Relaxed surfaces of Fe3Al8 (C2/c)

Miller indices refer to the conventional cell with roughly a = 11.3 Å, b = 6.4 Å, c = 8.6 Å, beta = 104.6°. A slab's termination, or an adsorbate's site, needn't be the most stable one. Unless it was free, the lattice is the bulk crystal's, which may come from another functional.

A (10-1) slab with Al8Fe beyond the crystal's formula (Al96Fe34), relaxed in r2SCAN:
130
Lattice="6.3912 0 0 0 24.566 0 0 0 24.7774" pbc="T T F"
Al 2.423 9.093 7.26
Al 0.807 11.18 7.321
Al 0.826 15.256 7.301
Al 2.341 17.383 7.266
Al 0.703 7.026 7.361
Al 0.551 19.426 7.406
Al 2.449 21.494 7.444
Al 0.809 24.017 7.423
Al 2.534 4.957 7.489
Al 2.695 13.276 7.453
Al 3.146 0.991 7.71
Al 0.714 2.301 7.683
Al 4.832 6.153 8.237
Al 4.917 11.952 8.224
Al 4.862 23.205 8.181
Al 4.62 17.746 8.32
Al 4.724 20.524 8.369
Al 4.828 3.366 8.453
Al 4.634 8.997 8.528
Al 4.984 14.851 8.466
Fe 0.421 4.827 8.647
Fe 2.752 7.148 8.627
Fe 2.789 11.098 8.624
Fe 0.513 13.253 8.579
Fe 2.683 19.359 8.605
Fe 0.397 21.643 8.621
Fe 0.556 9.138 8.664
Fe 2.74 15.382 8.661
Fe 0.464 17.25 8.67
Fe 2.619 3.005 8.813
Fe 2.656 23.463 8.751
Al 0.585 7 9.983
Al 0.628 11.238 9.984
Al 2.656 13.164 10.031
Al 0.521 19.354 9.995
Al 2.53 0.903 10.142
Al 2.624 5.132 10.072
Al 0.786 15.269 10.134
Al 2.52 17.411 10.084
Al 2.443 21.426 10.12
Al 0.547 23.62 10.083
Al 2.443 9.126 10.165
Al 0.732 2.994 10.303
Al 4.07 7.19 10.838
Al 4.097 11.087 10.812
Al 5.613 13.306 10.843
Al 5.541 4.986 10.888
Al 5.625 17.257 10.922
Al 4.017 19.436 10.868
Al 3.989 23.431 10.893
Al 5.463 1.045 10.975
Al 3.631 3.014 11.102
Al 6.016 9.131 11.083
Al 3.695 15.305 11.066
Al 5.876 21.462 11.073
Al 1.921 7.396 12.338
Al 1.975 10.964 12.318
Fe 5.996 11.305 12.311
Fe 3.673 13.126 12.339
Al 1.84 19.796 12.309
Fe 5.811 3.02 12.425
Al 1.272 4.764 12.443
Fe 3.621 5.177 12.396
Fe 5.964 6.983 12.384
Fe 3.774 9.141 12.355
Al 1.36 13.659 12.373
Fe 5.882 15.271 12.392
Fe 3.654 17.436 12.378
Fe 5.93 19.29 12.402
Fe 3.703 21.456 12.389
Al 1.833 23.068 12.407
Fe 5.912 23.6 12.442
Fe 3.588 0.856 12.47
Al 1.219 1.196 12.463
Al 1.354 16.932 12.471
Al 3.569 3.03 13.698
Al 5.954 9.147 13.679
Al 3.709 15.265 13.708
Al 5.89 21.421 13.715
Al 4.122 11.115 13.806
Al 5.515 4.97 13.942
Al 4.044 7.174 13.893
Al 5.596 13.295 13.888
Al 5.567 17.291 13.912
Al 3.959 19.469 13.859
Al 3.971 23.421 13.938
Al 5.488 1.074 13.968
Al 2.461 9.167 14.478
Al 0.751 3.035 14.616
Al 0.664 11.257 14.639
Al 2.407 21.457 14.647
Al 0.57 7.029 14.709
Al 2.646 13.107 14.698
Al 0.75 15.301 14.66
Al 0.674 19.316 14.696
Al 0.538 23.562 14.75
Al 2.565 0.923 14.797
Al 2.609 5.161 14.797
Al 2.673 17.372 14.786
Fe 0.575 9.156 15.968
Fe 0.537 13.264 16.03
Fe 2.637 3.022 16.117
Fe 2.773 7.333 16.133
Fe 2.73 19.476 16.111
Fe 0.454 21.345 16.12
Fe 0.405 1.062 16.157
Fe 0.442 5.013 16.154
Fe 2.797 15.084 16.16
Fe 0.511 17.367 16.176
Fe 2.68 23.473 16.202
Al 4.951 3.164 16.253
Al 4.757 8.794 16.327
Al 4.601 21.876 16.314
Al 4.861 16.203 16.412
Al 4.753 6.008 16.544
Al 4.964 18.981 16.461
Al 4.668 0.209 16.556
Al 4.723 13.521 16.599
Al 2.48 9.859 17.098
Al 0.048 11.17 17.071
Al 0.66 7.203 17.291
Al 0.745 15.232 17.336
Al 0.498 23.451 17.327
Al 2.491 5.135 17.42
Al 2.384 12.709 17.358
Al 2.643 17.301 17.375
Al 2.387 0.98 17.46
Al 0.771 3.068 17.52
Al 0.852 19.343 17.515
Al 2.368 21.471 17.479

A (10-1) slab with Al6 beyond the crystal's formula (Al102Fe36), relaxed in r2SCAN:
138
Lattice="12.283 0 0 0 12.7823 0 0 0 26.7158" pbc="T T F"
Al 11.002 2.479 7.256
Al 3.333 2.336 7.421
Al 0.988 0.967 7.461
Al 5.183 3.99 8.102
Al 9.063 3.972 8.1
Al 2.991 5.549 8.236
Al 11.242 5.475 8.217
Al 11.187 12.129 8.21
Al 3.025 12.164 8.211
Al 5.096 10.437 8.283
Al 9.115 10.423 8.286
Al 0.971 3.62 8.351
Al 7.146 5.885 8.434
Al 0.98 10.142 8.386
Al 7.144 12.295 8.479
Al 5.742 1.726 9.221
Al 11.791 7.848 9.195
Al 5.681 8.103 9.229
Al 8.703 1.758 9.412
Al 2.558 7.869 9.359
Al 8.718 8.119 9.392
Fe 0.986 5.883 9.512
Al 11.691 1.423 9.614
Fe 7.141 3.676 9.605
Fe 9.238 5.848 9.602
Fe 4.981 5.889 9.579
Fe 3.064 10.149 9.563
Fe 7.121 10.063 9.556
Fe 11.135 10.088 9.554
Fe 0.986 12.334 9.618
Fe 3.067 3.674 9.682
Fe 4.976 12.341 9.698
Fe 9.233 12.295 9.708
Al 2.683 1.394 9.815
Fe 11.093 3.645 9.75
Al 0.922 10.127 10.95
Al 0.915 3.69 10.961
Al 5.126 3.787 10.976
Al 11.286 5.738 11.015
Al 7.044 5.789 10.998
Al 5.127 10.208 10.997
Al 7.05 12.238 11.04
Al 9.117 3.934 11.132
Al 2.993 5.646 11.087
Al 9.122 10.336 11.103
Al 11.287 12.073 11.068
Al 2.984 11.969 11.166
Al 1.026 7.231 11.778
Al 4.981 7.205 11.821
Al 7.162 8.752 11.806
Al 11.122 8.798 11.808
Al 1.011 0.846 11.915
Al 4.948 0.856 11.865
Al 7.165 2.36 11.857
Al 11.122 2.428 11.999
Al 9.167 6.877 11.973
Al 3.027 9.11 12.025
Al 9.189 0.485 12.066
Al 3.022 2.8 12.158
Al 1.345 5.04 13.283
Fe 6.986 6.828 13.33
Fe 11.301 6.845 13.281
Fe 3.02 6.921 13.306
Fe 9.153 9.048 13.317
Fe 0.85 9.148 13.308
Fe 5.168 9.144 13.33
Al 1.317 11.465 13.304
Fe 6.99 0.442 13.393
Fe 11.309 0.438 13.416
Fe 3.006 0.539 13.406
Fe 0.858 2.741 13.443
Fe 9.139 2.665 13.418
Fe 5.173 2.759 13.394
Al 7.452 4.506 13.363
Al 10.816 4.546 13.441
Al 4.706 5.08 13.361
Al 7.451 10.888 13.35
Al 10.839 10.905 13.42
Al 4.712 11.482 13.373
Al 9.137 6.787 14.566
Al 9.132 0.476 14.699
Al 1.036 7.158 14.725
Al 2.97 9.101 14.658
Al 2.992 2.71 14.751
Al 11.148 8.741 14.808
Al 1.037 0.788 14.916
Al 4.996 0.835 14.918
Al 7.178 2.381 14.903
Al 11.133 2.355 14.946
Al 4.994 7.226 14.867
Al 7.21 8.731 14.859
Al 9.166 3.94 15.636
Al 3.042 5.652 15.593
Al 9.175 10.399 15.559
Al 3.037 12.032 15.62
Al 0.872 3.849 15.709
Al 5.116 3.797 15.726
Al 7.033 5.799 15.748
Al 5.109 10.13 15.684
Al 0.872 10.295 15.656
Al 7.032 12.16 15.727
Al 11.243 5.896 15.763
Al 11.237 12.241 15.774
Al 9.477 8.192 16.91
Fe 1.066 5.941 16.974
Fe 9.092 5.912 17.041
Fe 7.182 10.028 17.026
Fe 2.926 10.073 17.016
Fe 2.921 3.737 17.123
Fe 7.178 3.698 17.144
Fe 5.019 5.911 17.119
Al 0.467 8.163 17.11
Fe 11.173 10.035 17.106
Fe 11.173 3.703 17.212
Fe 9.095 12.22 17.16
Fe 1.024 12.28 17.17
Fe 5.038 12.306 17.168
Al 3.442 1.467 17.332
Al 3.457 7.829 17.312
Al 9.603 1.717 17.365
Al 6.479 1.483 17.495
Al 0.37 1.739 17.529
Al 6.419 7.86 17.503
Al 5.015 10.073 18.244
Al 5.013 3.701 18.29
Al 11.18 12.227 18.338
Al 11.188 5.967 18.373
Al 3.044 11.945 18.438
Al 7.063 11.932 18.441
Al 9.168 4.037 18.487
Al 0.917 4.112 18.507
Al 0.972 10.24 18.513
Al 9.133 10.205 18.513
Al 3.096 5.614 18.624
Al 6.976 5.596 18.622
Al 8.825 7.251 19.303
Al 11.17 8.62 19.263
Al 1.156 7.107 19.468

A (10-1) slab with Al10 beyond the crystal's formula (Al106Fe36), relaxed in r2SCAN:
142
Lattice="12.7823 0 0 6.3912 12.283 0 0 0 26.7158" pbc="T T F"
Al 6.922 7.08 7.066
Al 2.38 1.229 7.265
Al 7.08 11.325 7.299
Al 8.708 9.01 7.391
Al 17.061 11.38 8.033
Al 3.94 3.125 8.08
Al 10.439 7.115 8.107
Al 5.684 9.233 8.136
Al 5.643 5.2 8.152
Al 5.588 0.984 8.26
Al 12.266 1.232 8.295
Al 11.997 9.272 8.265
Al 10.072 11.286 8.317
Al 10.171 3.09 8.45
Al 12.124 5.018 8.352
Al 3.832 7.263 8.399
Al 7.909 1.728 9.23
Al 7.921 4.394 9.164
Al 14.368 5.97 9.203
Al 14.681 11.324 9.195
Al 8.266 7.054 9.445
Al 14.277 8.703 9.423
Fe 10.109 0.961 9.543
Al 1.737 3.148 9.48
Fe 5.923 3.086 9.517
Al 1.537 0.211 9.582
Fe 3.697 5.1 9.575
Fe 10.091 5.209 9.645
Fe 12.355 7.222 9.559
Fe 16.495 9.393 9.573
Fe 12.256 11.244 9.567
Fe 3.665 1.142 9.714
Fe 12.184 3.114 9.732
Fe 5.903 7.375 9.714
Fe 10.03 9.161 9.65
Al 7.734 9.675 9.787
Fe 5.954 11.264 9.777
Al 5.839 5.245 10.918
Al 5.819 1.001 10.964
Al 12.152 1.029 11.026
Al 12.243 5.205 10.979
Al 3.755 7.161 11.012
Al 10.135 11.343 10.998
Al 3.999 3.147 11.084
Al 10.225 3.119 11.101
Al 10.324 7.141 11.082
Al 12.053 9.261 11.089
Al 16.634 11.369 11.064
Al 5.553 9.282 11.224
Al 15.156 5.084 11.832
Al 8.737 5.17 11.845
Al 8.787 1.103 11.865
Al 2.386 1.162 11.92
Al 7.173 7.322 11.948
Al 13.593 7.275 11.87
Al 13.594 11.229 11.866
Al 6.922 3.13 11.986
Al 13.222 3.112 12.048
Al 7.164 11.257 11.971
Al 9.148 9.23 12.126
Al 15.485 9.273 12.099
Fe 6.856 0.974 13.344
Al 4.56 1.479 13.3
Fe 2.666 3.14 13.323
Al 4.552 4.806 13.32
Al 10.882 4.835 13.295
Fe 13.214 5.276 13.341
Fe 13.224 0.999 13.389
Al 10.919 1.495 13.396
Fe 9.063 3.14 13.359
Fe 6.852 5.282 13.384
Fe 9.153 7.12 13.416
Fe 15.516 7.114 13.372
Al 5.032 7.594 13.438
Fe 6.919 9.257 13.433
Fe 13.305 9.256 13.398
Al 11.449 10.904 13.36
Fe 9.144 11.398 13.368
Fe 15.512 11.421 13.413
Al 11.486 7.56 13.463
Al 17.808 10.919 13.455
Al 13.218 3.166 14.63
Al 6.884 3.123 14.658
Al 9.146 9.284 14.708
Al 2.421 1.14 14.786
Al 15.193 5.073 14.81
Al 15.446 9.267 14.771
Al 7.199 11.234 14.838
Al 8.774 1.167 14.891
Al 8.774 5.122 14.887
Al 13.631 7.227 14.912
Al 7.211 7.313 14.925
Al 13.582 11.293 14.892
Al 4.033 3.114 15.532
Al 5.734 1.027 15.691
Al 10.313 3.136 15.669
Al 5.831 5.235 15.745
Al 12.046 5.255 15.677
Al 5.585 9.25 15.672
Al 12.142 9.278 15.656
Al 10.214 11.367 15.731
Al 12.232 1.054 15.759
Al 3.746 7.151 15.838
Al 10.125 7.191 15.778
Al 16.55 11.395 15.794
Fe 3.632 1.133 16.979
Al 1.853 2.727 16.968
Fe 3.683 5.02 17.04
Fe 10.184 9.283 17.025
Fe 5.922 11.255 17.044
Fe 12.337 3.235 17.107
Fe 12.276 7.189 17.113
Fe 10.111 1.151 17.191
Fe 5.873 3.004 17.183
Fe 10.012 5.175 17.198
Fe 5.886 7.296 17.181
Fe 16.444 9.311 17.241
Fe 12.258 11.437 17.213
Al 8.047 12.191 17.174
Al 8.088 3.699 17.335
Al 14.105 5.348 17.317
Al 7.848 9.252 17.274
Al 14.46 10.674 17.528
Al 7.686 1.077 17.56
Al 8 6.431 17.554
Al 14.446 8.009 17.588
Al 12.196 9.308 18.307
Al 12.296 1.111 18.441
Al 5.752 5.135 18.358
Al 10.244 7.379 18.405
Al 10.368 3.124 18.49
Al 10.1 11.165 18.46
Al 16.782 11.412 18.499
Al 3.903 3.164 18.622
Al 11.927 5.28 18.649
Al 3.939 7.195 18.602
Al 5.307 1.016 18.724
Al 5.646 9.269 18.677
Al 13.66 3.387 19.366
Al 2.505 1.072 19.458
Al 7.206 11.167 19.49
Al 15.451 5.313 19.697

A (10-1) slab with H added as an adsorbate (Al64Fe24H, net moment 0.1 μB), relaxed in r2SCAN with the first 44 atoms held:
89
Lattice="6.3912 0 0 0 12.283 0 0 0 28.5735" pbc="T T F"
Al 5.584 0.963 6.065
Al 4.006 3.094 6.074
Al 4.002 7.105 6.065
Al 5.58 9.236 6.074
Al 5.897 5.124 6.227
Al 3.69 11.265 6.227
Al 1.724 3.675 7.063
Al 1.471 9.817 7.063
Al 1.443 0.585 7.229
Al 1.753 6.727 7.229
Fe 3.692 1.076 7.43
Fe 5.932 2.971 7.417
Fe 3.672 5.116 7.352
Fe 5.894 7.217 7.43
Fe 3.654 9.112 7.416
Fe 5.915 11.258 7.352
Al 3.841 3.127 8.817
Al 5.834 5.046 8.781
Al 5.745 9.268 8.816
Al 3.753 11.188 8.781
Al 5.631 0.988 8.897
Al 3.955 7.13 8.896
Al 0.79 2.968 9.65
Al 2.368 5.157 9.611
Al 2.405 9.11 9.65
Al 0.827 11.299 9.611
Al 2.715 1.022 9.824
Al 0.48 7.164 9.824
Fe 0.519 1.011 11.146
Fe 2.734 3.151 11.135
Fe 0.446 4.98 11.145
Al 4.552 5.55 11.075
Fe 2.676 7.153 11.146
Fe 0.462 9.293 11.135
Fe 2.749 11.122 11.145
Al 5.035 11.69 11.075
Al 5.052 2.733 11.229
Al 4.535 8.873 11.229
Al 2.741 0.951 12.441
Al 0.455 7.093 12.441
Al 2.449 5.176 12.596
Al 0.747 11.318 12.596
Al 0.833 2.988 12.67
Al 2.363 9.13 12.67
Al 5.563 1.025 13.403
Al 4.021 7.166 13.402
Al 5.646 4.978 13.478
Al 3.938 11.119 13.48
Al 3.651 3.061 13.635
Al 5.934 9.201 13.634
Al 1.347 1.293 14.845
Al 1.85 7.427 14.848
Fe 3.662 0.861 14.935
Fe 5.878 3.001 14.92
Fe 3.643 5.175 14.925
Fe 5.922 7.002 14.927
Fe 3.71 9.142 14.924
Fe 5.943 11.314 14.922
Al 1.358 4.604 15.005
Al 1.836 10.743 15.006
Al 3.691 2.989 16.255
Al 5.899 9.123 16.255
Al 5.611 1.039 16.421
Al 3.977 7.184 16.429
Al 5.564 5.006 16.465
Al 4.024 11.137 16.464
Al 0.752 3.03 17.19
Al 2.438 9.158 17.185
Al 2.551 0.885 17.253
Al 2.644 5.11 17.295
Al 0.653 7.028 17.265
Al 0.553 11.235 17.302
Fe 0.472 1.034 18.648
Fe 2.717 2.932 18.638
Fe 0.485 9.05 18.629
Fe 0.487 5.063 18.69
Fe 2.706 7.17 18.679
Fe 2.725 11.183 18.71
Al 4.943 3.534 18.878
Al 4.658 9.633 18.878
Al 4.671 0.364 19.017
Al 4.952 6.575 19.018
Al 2.717 5.035 19.842
Al 0.496 11.147 19.851
Al 2.376 0.916 20.007
Al 0.807 3.072 19.992
Al 2.385 9.184 19.985
Al 0.838 7.021 20.297
H 0.606 7.055 21.882

A (10-1) slab with O added as an adsorbate (Al64Fe24O, net moment 0.4 μB), relaxed in r2SCAN with the first 44 atoms held:
89
Lattice="6.3912 0 0 0 12.283 0 0 0 28.5735" pbc="T T F"
Al 5.584 0.963 6.065
Al 4.006 3.094 6.074
Al 4.002 7.105 6.065
Al 5.58 9.236 6.074
Al 5.897 5.124 6.227
Al 3.69 11.265 6.227
Al 1.724 3.675 7.063
Al 1.471 9.817 7.063
Al 1.443 0.585 7.229
Al 1.753 6.727 7.229
Fe 3.692 1.076 7.43
Fe 5.932 2.971 7.417
Fe 3.672 5.116 7.352
Fe 5.894 7.217 7.43
Fe 3.654 9.112 7.416
Fe 5.915 11.258 7.352
Al 3.841 3.127 8.817
Al 5.834 5.046 8.781
Al 5.745 9.268 8.816
Al 3.753 11.188 8.781
Al 5.631 0.988 8.897
Al 3.955 7.13 8.896
Al 0.79 2.968 9.65
Al 2.368 5.157 9.611
Al 2.405 9.11 9.65
Al 0.827 11.299 9.611
Al 2.715 1.022 9.824
Al 0.48 7.164 9.824
Fe 0.519 1.011 11.146
Fe 2.734 3.151 11.135
Fe 0.446 4.98 11.145
Al 4.552 5.55 11.075
Fe 2.676 7.153 11.146
Fe 0.462 9.293 11.135
Fe 2.749 11.122 11.145
Al 5.035 11.69 11.075
Al 5.052 2.733 11.229
Al 4.535 8.873 11.229
Al 2.741 0.951 12.441
Al 0.455 7.093 12.441
Al 2.449 5.176 12.596
Al 0.747 11.318 12.596
Al 0.833 2.988 12.67
Al 2.363 9.13 12.67
Al 5.558 1.025 13.398
Al 4.032 7.162 13.4
Al 5.659 4.977 13.482
Al 3.939 11.115 13.472
Al 3.65 3.065 13.637
Al 5.936 9.2 13.629
Al 1.342 1.32 14.826
Al 1.86 7.411 14.843
Fe 3.652 0.862 14.919
Fe 5.874 3.011 14.931
Fe 3.653 5.175 14.941
Fe 5.931 6.989 14.943
Fe 3.706 9.132 14.907
Fe 5.94 11.315 14.91
Al 1.375 4.591 15.031
Al 1.849 10.801 15.017
Al 5.9 9.111 16.238
Al 3.687 2.984 16.264
Al 5.6 1.05 16.411
Al 3.993 7.186 16.443
Al 4.053 11.128 16.438
Al 5.57 4.99 16.488
Al 2.408 9.153 17.134
Al 2.509 0.874 17.214
Al 0.782 3.025 17.217
Al 2.673 5.101 17.349
Al 0.665 7.013 17.276
Al 0.479 11.237 17.296
Fe 2.649 11.165 18.547
Fe 0.443 1.026 18.635
Fe 0.469 9.076 18.617
Fe 2.759 2.842 18.711
Fe 2.778 7.248 18.711
Fe 0.518 5.032 18.757
Al 4.972 3.506 18.908
Al 4.555 9.46 18.856
Al 4.557 0.553 19.012
Al 4.945 6.457 19.058
Al 2.722 5.019 19.909
Al 0.226 11.157 19.858
Al 0.844 2.982 20.038
Al 0.843 7.107 20.027
Al 2.219 0.62 20.174
Al 2.239 9.44 20.158
O 1.794 11.168 20.879

A (10-1) slab with O added as an adsorbate (Al64Fe24O, net moment 0.7 μB), relaxed in r2SCAN with the first 44 atoms held:
89
Lattice="6.3912 0 0 0 12.283 0 0 0 28.5735" pbc="T T F"
Al 5.584 0.963 6.065
Al 4.006 3.094 6.074
Al 4.002 7.105 6.065
Al 5.58 9.236 6.074
Al 5.897 5.124 6.227
Al 3.69 11.265 6.227
Al 1.724 3.675 7.063
Al 1.471 9.817 7.063
Al 1.443 0.585 7.229
Al 1.753 6.727 7.229
Fe 3.692 1.076 7.43
Fe 5.932 2.971 7.417
Fe 3.672 5.116 7.352
Fe 5.894 7.217 7.43
Fe 3.654 9.112 7.416
Fe 5.915 11.258 7.352
Al 3.841 3.127 8.817
Al 5.834 5.046 8.781
Al 5.745 9.268 8.816
Al 3.753 11.188 8.781
Al 5.631 0.988 8.897
Al 3.955 7.13 8.896
Al 0.79 2.968 9.65
Al 2.368 5.157 9.611
Al 2.405 9.11 9.65
Al 0.827 11.299 9.611
Al 2.715 1.022 9.824
Al 0.48 7.164 9.824
Fe 0.519 1.011 11.146
Fe 2.734 3.151 11.135
Fe 0.446 4.98 11.145
Al 4.552 5.55 11.075
Fe 2.676 7.153 11.146
Fe 0.462 9.293 11.135
Fe 2.749 11.122 11.145
Al 5.035 11.69 11.075
Al 5.052 2.733 11.229
Al 4.535 8.873 11.229
Al 2.741 0.951 12.441
Al 0.455 7.093 12.441
Al 2.449 5.176 12.596
Al 0.747 11.318 12.596
Al 0.833 2.988 12.67
Al 2.363 9.13 12.67
Al 5.56 1.024 13.401
Al 4.03 7.169 13.408
Al 5.645 4.979 13.467
Al 3.939 11.118 13.476
Al 3.649 3.061 13.625
Al 5.938 9.202 13.639
Fe 3.651 0.855 14.919
Al 1.325 1.254 14.864
Fe 5.869 3.011 14.904
Fe 3.649 5.181 14.915
Fe 5.94 6.992 14.943
Al 1.86 7.436 14.86
Fe 3.715 9.145 14.934
Fe 5.939 11.314 14.921
Al 1.345 4.637 14.998
Al 1.836 10.738 15
Al 3.675 2.993 16.228
Al 5.917 9.128 16.26
Al 5.564 1.048 16.427
Al 4.007 7.201 16.437
Al 5.543 4.987 16.479
Al 4.017 11.151 16.475
Al 0.739 3.017 17.132
Al 2.431 9.186 17.201
Al 2.563 0.909 17.283
Al 2.684 5.124 17.276
Al 0.663 7.002 17.28
Al 0.548 11.266 17.279
Fe 0.446 1.065 18.57
Fe 2.658 2.988 18.556
Fe 0.473 9.045 18.649
Fe 2.767 7.206 18.655
Fe 0.547 4.938 18.801
Fe 2.683 11.225 18.756
Al 4.979 3.297 18.878
Al 4.621 9.631 18.881
Al 4.978 6.509 19.031
Al 4.639 0.388 19.074
Al 2.821 5.026 19.822
Al 0.429 11.185 19.816
Al 0.87 7.016 20.04
Al 2.36 9.223 20.03
Al 2.286 0.927 20.21
Al 0.866 2.982 20.278
O 1.633 1.961 21.462

A (10-1) slab with O added as an adsorbate (Al64Fe24O, net moment 1.2 μB), relaxed in r2SCAN with the first 44 atoms held:
89
Lattice="6.3912 0 0 0 12.283 0 0 0 28.5735" pbc="T T F"
Al 5.584 0.963 6.065
Al 4.006 3.094 6.074
Al 4.002 7.105 6.065
Al 5.58 9.236 6.074
Al 5.897 5.124 6.227
Al 3.69 11.265 6.227
Al 1.724 3.675 7.063
Al 1.471 9.817 7.063
Al 1.443 0.585 7.229
Al 1.753 6.727 7.229
Fe 3.692 1.076 7.43
Fe 5.932 2.971 7.417
Fe 3.672 5.116 7.352
Fe 5.894 7.217 7.43
Fe 3.654 9.112 7.416
Fe 5.915 11.258 7.352
Al 3.841 3.127 8.817
Al 5.834 5.046 8.781
Al 5.745 9.268 8.816
Al 3.753 11.188 8.781
Al 5.631 0.988 8.897
Al 3.955 7.13 8.896
Al 0.79 2.968 9.65
Al 2.368 5.157 9.611
Al 2.405 9.11 9.65
Al 0.827 11.299 9.611
Al 2.715 1.022 9.824
Al 0.48 7.164 9.824
Fe 0.519 1.011 11.146
Fe 2.734 3.151 11.135
Fe 0.446 4.98 11.145
Al 4.552 5.55 11.075
Fe 2.676 7.153 11.146
Fe 0.462 9.293 11.135
Fe 2.749 11.122 11.145
Al 5.035 11.69 11.075
Al 5.052 2.733 11.229
Al 4.535 8.873 11.229
Al 2.741 0.951 12.441
Al 0.455 7.093 12.441
Al 2.449 5.176 12.596
Al 0.747 11.318 12.596
Al 0.833 2.988 12.67
Al 2.363 9.13 12.67
Al 5.576 1.031 13.413
Al 4.022 7.162 13.389
Al 5.659 4.976 13.491
Al 3.938 11.13 13.485
Al 3.663 3.056 13.639
Al 5.929 9.209 13.629
Al 1.839 7.411 14.816
Al 1.347 1.277 14.908
Fe 3.646 5.17 14.915
Fe 5.913 7.023 14.913
Fe 3.701 9.138 14.899
Fe 5.942 11.333 14.939
Fe 3.683 0.88 14.953
Fe 5.895 2.996 14.951
Al 1.387 4.544 14.996
Al 1.825 10.714 14.992
Al 3.722 3.017 16.261
Al 5.874 9.129 16.253
Al 5.597 5.03 16.418
Al 3.958 7.185 16.384
Al 5.582 1.034 16.528
Al 4.009 11.121 16.455
Al 0.716 3.004 17.215
Al 0.659 7.04 17.216
Al 2.401 9.151 17.166
Al 2.672 0.903 17.323
Al 2.645 5.121 17.298
Al 0.562 11.251 17.262
Fe 2.746 2.997 18.621
Fe 2.709 7.182 18.62
Fe 0.421 9.04 18.642
Fe 2.635 11.126 18.623
Fe 0.627 0.973 18.688
Fe 0.5 5.097 18.671
Al 4.59 9.619 18.832
Al 4.844 3.974 18.931
Al 4.974 6.792 18.957
Al 4.885 1.248 19.523
Al 0.423 11.157 19.786
Al 0.716 3.05 19.88
Al 2.626 5.082 19.892
Al 0.836 7.075 20.021
Al 2.36 9.215 19.998
Al 2.399 0.898 20.16
O 3.94 0.695 20.875

A (10-1) slab with CH3 added as an adsorbate (Al64CFe24H3, net moment 0.1 μB), relaxed in r2SCAN with the first 44 atoms held:
92
Lattice="6.3912 0 0 0 12.283 0 0 0 28.5735" pbc="T T F"
Al 5.584 0.963 6.065
Al 4.006 3.094 6.074
Al 4.002 7.105 6.065
Al 5.58 9.236 6.074
Al 5.897 5.124 6.227
Al 3.69 11.265 6.227
Al 1.724 3.675 7.063
Al 1.471 9.817 7.063
Al 1.443 0.585 7.229
Al 1.753 6.727 7.229
Fe 3.692 1.076 7.43
Fe 5.932 2.971 7.417
Fe 3.672 5.116 7.352
Fe 5.894 7.217 7.43
Fe 3.654 9.112 7.416
Fe 5.915 11.258 7.352
Al 3.841 3.127 8.817
Al 5.834 5.046 8.781
Al 5.745 9.268 8.816
Al 3.753 11.188 8.781
Al 5.631 0.988 8.897
Al 3.955 7.13 8.896
Al 0.79 2.968 9.65
Al 2.368 5.157 9.611
Al 2.405 9.11 9.65
Al 0.827 11.299 9.611
Al 2.715 1.022 9.824
Al 0.48 7.164 9.824
Fe 0.519 1.011 11.146
Fe 2.734 3.151 11.135
Fe 0.446 4.98 11.145
Al 4.552 5.55 11.075
Fe 2.676 7.153 11.146
Fe 0.462 9.293 11.135
Fe 2.749 11.122 11.145
Al 5.035 11.69 11.075
Al 5.052 2.733 11.229
Al 4.535 8.873 11.229
Al 2.741 0.951 12.441
Al 0.455 7.093 12.441
Al 2.449 5.176 12.596
Al 0.747 11.318 12.596
Al 0.833 2.988 12.67
Al 2.363 9.13 12.67
Al 5.565 1.026 13.402
Al 4.024 7.168 13.403
Al 5.649 4.98 13.481
Al 3.941 11.123 13.479
Al 3.652 3.062 13.636
Al 5.935 9.206 13.635
Al 1.345 1.287 14.849
Al 1.848 7.439 14.845
Fe 3.665 0.866 14.928
Fe 5.876 3.004 14.925
Fe 3.643 5.176 14.924
Fe 5.925 7.008 14.933
Fe 3.71 9.147 14.919
Fe 5.945 11.321 14.926
Al 1.361 4.603 15.005
Al 1.836 10.747 15.004
Al 3.687 2.987 16.255
Al 5.896 9.138 16.253
Al 5.609 1.048 16.429
Al 3.978 7.188 16.42
Al 5.564 5.003 16.46
Al 4.02 11.155 16.464
Al 0.755 3.024 17.186
Al 0.645 7.034 17.249
Al 2.444 9.179 17.19
Al 2.54 0.894 17.268
Al 2.646 5.101 17.301
Al 0.552 11.26 17.292
Fe 2.71 2.916 18.628
Fe 2.723 7.186 18.646
Fe 0.478 9.08 18.635
Fe 0.492 1.037 18.69
Fe 0.471 5.054 18.705
Fe 2.706 11.214 18.691
Al 4.927 3.504 18.877
Al 4.64 9.676 18.875
Al 4.632 0.443 19.008
Al 4.915 6.517 19.014
Al 2.704 5.015 19.847
Al 0.468 11.18 19.833
Al 0.811 3.059 19.975
Al 0.82 7.065 20.005
Al 2.385 9.224 19.995
Al 2.359 0.882 20.32
C 2.741 0.919 22.268
H 3.799 1.132 22.447
H 2.519 12.24 22.74
H 2.166 1.685 22.796
